Relaxed structures: I4/mmm Ba2SnO4(001) on Fd-3m Si(110)

6 cells of Ba2SnO4(001) on 5 of Si(110), with [2-10] along [1-11]; the film is strained by +3.6% and −2.3% in the plane and −0.2% along its normal. The learned potential PET-MAD placed the film on the substrate, for up to three pairs of terminations. DFT then relaxed up to 6 Å on each side of the interface, with the rest of the substrate held and the rest of the film rigid, and the same atoms of each slab alone.

The interface (36 Ba, 10 H, 72 O, 120 Si and 18 Sn atoms), relaxed in r2SCAN+rVV10:
256
Lattice="-7.6806 5.431 0 -3.8403 -10.862 0 0 0 56" pbc="T T F"
H -3.832 -8.639 6.736
H -9.589 -6.282 6.735
H -5.749 -6.282 6.735
H -7.672 -3.208 6.736
H -3.832 -3.208 6.736
H -9.589 -0.851 6.735
H -5.749 -0.851 6.735
H -1.909 -0.851 6.735
H -7.672 2.223 6.736
H -3.832 2.223 6.736
Si -3.832 -9.507 7.952
Si -9.593 -5.411 7.951
Si -5.753 -5.411 7.951
Si -1.913 -5.411 7.951
Si -7.672 -4.076 7.952
Si -3.832 -4.076 7.952
Si -5.753 0.02 7.951
Si -1.913 0.02 7.951
Si -7.672 1.355 7.952
Si -3.832 1.355 7.952
Si -7.675 -8.139 9.851
Si -3.834 -8.139 9.851
Si -9.594 -6.785 9.85
Si -5.754 -6.785 9.85
Si -7.675 -2.708 9.851
Si -3.834 -2.708 9.851
Si -9.594 -1.354 9.85
Si -5.754 -1.354 9.85
Si -1.913 -1.354 9.85
Si -7.675 2.723 9.851
Si -3.836 -9.503 11.764
Si -9.598 -5.427 11.765
Si -5.758 -5.427 11.765
Si -1.918 -5.427 11.765
Si -7.677 -4.072 11.764
Si -3.836 -4.072 11.764
Si -5.758 0.004 11.765
Si -1.918 0.004 11.765
Si -7.677 1.359 11.764
Si -3.836 1.359 11.764
Si -3.84 -8.147 13.679
Si -5.76 -6.789 13.679
Si -7.681 -2.716 13.679
Si -3.84 -2.716 13.679
Si -9.601 -1.358 13.679
Si -5.76 -1.358 13.679
Si -1.92 -1.358 13.679
Si -7.681 2.716 13.679
Si -3.84 2.716 13.679
Si -5.76 4.073 13.679
Si -3.84 -9.504 15.599
Si -9.601 -5.431 15.599
Si -5.76 -5.431 15.599
Si -1.92 -5.431 15.599
Si -7.681 -4.073 15.599
Si -3.84 -4.073 15.599
Si -5.76 0 15.599
Si -1.92 0 15.599
Si -7.681 1.358 15.599
Si -3.84 1.358 15.599
Si -3.84 -8.147 17.519
Si -5.76 -6.789 17.519
Si -7.681 -2.716 17.519
Si -3.84 -2.716 17.519
Si -9.601 -1.358 17.519
Si -5.76 -1.358 17.519
Si -1.92 -1.358 17.519
Si -7.681 2.716 17.519
Si -3.84 2.715 17.519
Si -5.76 4.073 17.519
Si -3.84 -9.504 19.439
Si -9.601 -5.431 19.439
Si -5.76 -5.431 19.439
Si -1.92 -5.431 19.439
Si -7.681 -4.073 19.439
Si -3.84 -4.073 19.439
Si -5.76 0 19.439
Si -1.92 0 19.439
Si -7.681 1.358 19.439
Si -3.84 1.358 19.439
Si -3.84 -8.147 21.359
Si -5.76 -6.789 21.359
Si -7.681 -2.716 21.359
Si -3.84 -2.716 21.359
Si -9.601 -1.358 21.359
Si -5.76 -1.358 21.359
Si -1.92 -1.358 21.359
Si -7.681 2.716 21.359
Si -3.84 2.715 21.359
Si -5.76 4.073 21.359
Si -3.84 -9.504 23.279
Si -9.601 -5.431 23.279
Si -5.76 -5.431 23.279
Si -1.92 -5.431 23.279
Si -7.681 -4.073 23.279
Si -3.84 -4.073 23.279
Si -5.76 0 23.279
Si -1.92 0 23.279
Si -7.681 1.358 23.279
Si -3.84 1.358 23.279
Si -9.608 -1.415 25.111
Si -5.762 -6.84 25.2
Si -7.676 -2.721 25.162
Si -3.791 -2.641 25.163
Si -5.75 -1.367 25.172
Si -3.878 2.706 25.196
Si -5.812 4.054 25.197
Si -3.823 -8.21 25.259
Si -7.737 2.68 25.262
Si -1.895 -1.209 25.365
Si -2.004 -5.59 27.049
Si -5.775 -5.382 27.045
Si -3.809 -4.094 26.977
Si -7.707 -4.057 27.071
Si -5.741 -0.138 27.149
Si -7.717 1.157 27.127
Si -9.523 -5.531 27.18
Si -4.057 1.536 27.229
Si -3.629 -9.316 27.401
Si -1.937 0.255 27.47
Si -5.252 3.324 28.536
Si -10.034 -1.839 28.698
Si -7.497 2.563 28.947
Si -3.785 -2.967 29.007
Si -7.76 -2.895 29.082
Si -5.806 -1.49 29.109
Si -5.865 -6.203 29.215
Si -1.72 -1.399 29.267
Si -3.77 -5.533 30.029
Si -7.385 -7.688 30.207
O -1.621 -0.78 30.808
Ba -4.436 -8.547 31.714
O -3.569 -5.663 31.708
O -7.818 -7.212 31.799
Ba -8.441 -1.163 31.835
Ba -4.981 0.499 31.759
Ba -6.71 4.177 31.823
Ba -6.835 -4.568 31.9
O -9.561 -3.996 31.999
Ba -2.725 -2.977 32.049
O -5.817 -1.992 32.085
O -7.6 1.448 32.051
O -2.781 1.508 33.489
O -5.657 -6.65 33.744
O -3.872 -10.253 33.854
Sn -7.574 -7.536 33.88
O -2.843 -7.503 33.867
Sn -3.791 -5.724 33.937
O -4.719 -3.93 33.896
O -0.932 -2.009 33.907
O -3.715 -1.146 33.907
O -1.911 -4.803 34.019
Sn -9.542 -3.916 33.978
Sn -5.709 -2.085 34.045
Sn -7.612 1.537 34.019
O -5.644 2.458 33.954
O -8.527 -5.731 34.114
O -7.653 -2.983 34.117
Sn -1.892 -0.223 34.097
O -6.664 -0.27 34.235
Ba -4.719 -8.382 35.873
O -7.429 -7.661 35.947
Ba -6.611 -4.851 35.865
Ba -2.845 -3.019 35.902
Ba -8.649 -1.186 35.876
Ba -4.74 0.661 35.895
Ba -6.634 4.255 35.859
O -3.856 -5.749 36.016
O -9.703 -3.893 36.018
O -7.674 1.677 36.05
O -5.541 -2.173 36.065
O -1.942 -0.142 36.091
O -4.74 -8.426 38.517
O -6.66 -4.806 38.517
O -2.82 -2.995 38.517
O -8.58 -1.185 38.517
O -4.74 0.625 38.517
O -6.66 4.246 38.517
Ba -7.619 -7.521 38.644
Ba -3.778 -5.711 38.644
Ba -9.539 -3.9 38.644
Ba -5.698 -2.09 38.644
Ba -1.858 -0.28 38.644
Ba -7.619 1.531 38.644
O -3.78 -10.237 40.583
Sn -4.74 -8.426 40.583
O -2.819 -7.521 40.583
O -5.7 -6.616 40.583
O -8.58 -5.711 40.583
Sn -6.66 -4.805 40.583
O -1.859 -4.806 40.583
O -4.739 -3.901 40.583
O -7.62 -2.996 40.583
Sn -2.82 -2.995 40.583
O -0.899 -2.09 40.583
Sn -8.58 -1.185 40.583
O -3.78 -1.185 40.583
O -6.66 -0.28 40.583
Sn -4.74 0.626 40.583
O -2.819 1.53 40.583
O -5.7 2.435 40.583
Sn -6.66 4.246 40.583
Ba -7.619 -7.521 42.521
Ba -3.779 -5.71 42.521
Ba -9.539 -3.9 42.521
Ba -5.699 -2.09 42.521
Ba -1.859 -0.279 42.521
Ba -7.619 1.531 42.521
O -4.741 -8.426 42.651
O -6.661 -4.805 42.651
O -2.821 -2.995 42.651
O -8.581 -1.185 42.651
O -4.741 0.626 42.651
O -6.661 4.247 42.651
O -7.622 -7.518 45.133
O -3.782 -5.708 45.133
O -9.542 -3.897 45.133
O -5.702 -2.087 45.133
O -1.862 -0.277 45.133
O -7.622 1.534 45.133
Ba -4.743 -8.427 45.264
Ba -6.663 -4.807 45.264
Ba -2.822 -2.996 45.264
Ba -8.583 -1.186 45.264
Ba -4.743 0.624 45.264
Ba -6.663 4.245 45.264
O -3.781 -10.237 47.202
Sn -7.62 -7.521 47.198
O -2.823 -7.523 47.19
O -5.701 -6.616 47.202
O -8.584 -5.713 47.19
Sn -3.779 -5.71 47.198
O -1.86 -4.806 47.202
Sn -9.54 -3.9 47.198
O -4.743 -3.903 47.19
O -7.621 -2.995 47.202
Sn -5.7 -2.09 47.198
O -0.903 -2.092 47.19
O -3.781 -1.185 47.202
O -6.663 -0.282 47.19
Sn -1.859 -0.279 47.198
Sn -7.62 1.531 47.198
O -2.823 1.528 47.19
O -5.701 2.435 47.202
Ba -4.736 -8.428 49.128
Ba -6.657 -4.807 49.128
Ba -2.816 -2.997 49.128
Ba -8.577 -1.186 49.128
Ba -4.736 0.624 49.128
Ba -6.657 4.245 49.128
O -7.626 -7.522 49.233
O -3.786 -5.712 49.233
O -9.546 -3.902 49.233
O -5.706 -2.091 49.233
O -1.866 -0.281 49.233
O -7.626 1.529 49.233

The strained slab of I4/mmm Ba2SnO4(001) alone (36 Ba, 72 O and 18 Sn atoms), relaxed in r2SCAN+rVV10:
126
Lattice="-7.6806 5.431 0 -3.8403 -10.862 0 0 0 30.72" pbc="T T F"
O -7.614 -7.536 6.705
O -3.78 -5.729 6.704
O -9.536 -3.919 6.704
O -5.696 -2.105 6.704
O -1.856 -0.299 6.704
O -7.614 1.512 6.704
Ba -4.735 -8.44 6.824
Ba -6.657 -4.824 6.824
Ba -2.818 -3.01 6.824
Ba -8.573 -1.201 6.824
Ba -4.736 0.61 6.824
Ba -6.658 4.231 6.824
O -3.776 -10.253 8.736
Sn -7.616 -7.538 8.739
O -2.816 -7.538 8.747
O -5.696 -6.632 8.739
O -8.576 -5.727 8.75
Sn -3.776 -5.727 8.738
O -1.856 -4.822 8.734
Sn -9.536 -3.917 8.738
O -4.735 -3.917 8.748
O -7.616 -3.012 8.736
Sn -5.696 -2.107 8.738
O -0.895 -2.107 8.748
O -3.776 -1.201 8.737
O -6.656 -0.296 8.749
Sn -1.856 -0.296 8.738
Sn -7.616 1.514 8.738
O -2.816 1.514 8.747
O -5.696 2.419 8.736
Ba -4.735 -8.443 10.681
Ba -6.656 -4.822 10.681
Ba -2.815 -3.012 10.681
Ba -8.576 -1.201 10.681
Ba -4.735 0.609 10.681
Ba -6.656 4.229 10.681
O -7.617 -7.539 10.803
O -3.774 -5.727 10.802
O -9.537 -3.916 10.802
O -5.696 -2.108 10.803
O -1.856 -0.296 10.802
O -7.617 1.514 10.802
O -4.736 -8.443 13.293
O -6.656 -4.822 13.293
O -2.815 -3.012 13.293
O -8.576 -1.202 13.293
O -4.736 0.609 13.293
O -6.656 4.229 13.293
Ba -7.614 -7.538 13.421
Ba -3.774 -5.727 13.421
Ba -9.534 -3.917 13.421
Ba -5.694 -2.107 13.421
Ba -1.854 -0.296 13.421
Ba -7.614 1.514 13.421
O -3.775 -10.254 15.359
Sn -4.736 -8.443 15.36
O -2.815 -7.538 15.36
O -5.695 -6.633 15.359
O -8.575 -5.728 15.36
Sn -6.656 -4.822 15.36
O -1.855 -4.822 15.359
O -4.735 -3.917 15.36
O -7.616 -3.012 15.359
Sn -2.815 -3.012 15.36
O -0.895 -2.107 15.36
Sn -8.576 -1.201 15.36
O -3.775 -1.202 15.359
O -6.655 -0.297 15.36
Sn -4.736 0.609 15.36
O -2.815 1.514 15.36
O -5.695 2.419 15.359
Sn -6.656 4.23 15.36
Ba -7.615 -7.537 17.298
Ba -3.774 -5.727 17.298
Ba -9.535 -3.917 17.298
Ba -5.695 -2.106 17.298
Ba -1.854 -0.296 17.298
Ba -7.615 1.514 17.298
O -4.737 -8.443 17.427
O -6.657 -4.822 17.427
O -2.816 -3.012 17.427
O -8.577 -1.201 17.427
O -4.737 0.609 17.427
O -6.657 4.23 17.427
O -7.618 -7.535 19.91
O -3.777 -5.724 19.91
O -9.538 -3.914 19.91
O -5.698 -2.104 19.91
O -1.857 -0.293 19.91
O -7.618 1.517 19.91
Ba -4.738 -8.444 20.041
Ba -6.658 -4.823 20.041
Ba -2.818 -3.013 20.041
Ba -8.579 -1.203 20.041
Ba -4.738 0.608 20.041
Ba -6.658 4.228 20.041
O -3.776 -10.254 21.979
Sn -7.615 -7.537 21.975
O -2.819 -7.54 21.966
O -5.696 -6.633 21.979
O -8.579 -5.73 21.966
Sn -3.775 -5.727 21.975
O -1.856 -4.823 21.979
Sn -9.536 -3.917 21.975
O -4.739 -3.919 21.966
O -7.616 -3.012 21.979
Sn -5.695 -2.106 21.975
O -0.898 -2.109 21.966
O -3.776 -1.202 21.979
O -6.659 -0.299 21.966
Sn -1.855 -0.296 21.975
Sn -7.615 1.514 21.975
O -2.819 1.512 21.966
O -5.696 2.419 21.979
Ba -4.732 -8.444 23.905
Ba -6.652 -4.824 23.905
Ba -2.812 -3.013 23.905
Ba -8.572 -1.203 23.905
Ba -4.732 0.607 23.905
Ba -6.652 4.228 23.905
O -7.622 -7.539 24.01
O -3.782 -5.729 24.01
O -9.542 -3.918 24.01
O -5.702 -2.108 24.01
O -1.861 -0.298 24.01
O -7.622 1.513 24.01
